Relaxed point defects in NiRuW2 (P4/mmm)

Each is one defect in a periodic cell, named by the atoms that it adds and removes. Nearby atoms may have rearranged, and its site needn't be the most stable one. Unless it was free, the lattice is the bulk crystal's, which may come from another functional.

One Ni vacancy (Ni11Ru12W24), relaxed in r2SCAN:
47
Lattice="7.6237 3.8119 3.8225 3.8119 -7.6237 3.8225 7.6237 -3.8119 -3.8225" pbc="T T T"
W 9.516 -3.817 -1.949
W 3.812 -1.906 -1.911
Ru 9.51 -9.508 0
Ni 7.612 -7.61 0.003
Ni 11.436 -7.62 0.001
Ru 5.718 -5.718 0
Ru 9.522 -5.712 -0.008
Ni 7.624 -3.813 -0.001
Ni 11.423 -3.818 -0.017
Ru 5.723 -1.914 -0.011
Ru 9.524 -1.913 -0.01
Ru 13.322 -1.929 -0.001
Ni 3.813 0.001 0
Ni 7.624 0 0
Ni 11.434 -0.001 0
W 11.432 -9.542 1.875
W 5.71 -7.619 1.946
W 9.532 -7.616 1.92
W 13.334 -7.617 1.921
W 3.815 -5.724 1.947
W 7.63 -5.714 1.909
W 11.433 -5.71 1.911
W 15.241 -5.717 1.909
W 1.906 -3.812 1.911
W 5.721 -3.809 1.905
W 9.53 -3.812 1.911
W 13.339 -3.814 1.917
W 3.818 -1.906 1.914
W 7.627 -1.914 1.911
W 11.43 -1.91 1.914
W 15.245 -1.9 1.876
W 5.725 -0.007 1.901
W 9.527 -0.008 1.903
W 13.349 -0.005 1.877
W 3.812 1.906 1.911
W 7.627 1.918 1.947
Ru 5.737 -5.695 3.823
Ru 9.535 -5.711 3.833
Ru 13.336 -5.709 3.833
Ni 7.637 -3.806 3.839
Ni 11.435 -3.811 3.823
Ru 5.718 -1.906 3.823
Ru 9.537 -1.911 3.831
Ni 7.624 -0.003 3.822
Ni 11.447 -0.014 3.82
Ru 9.55 1.885 3.822
W 9.543 -3.807 5.771
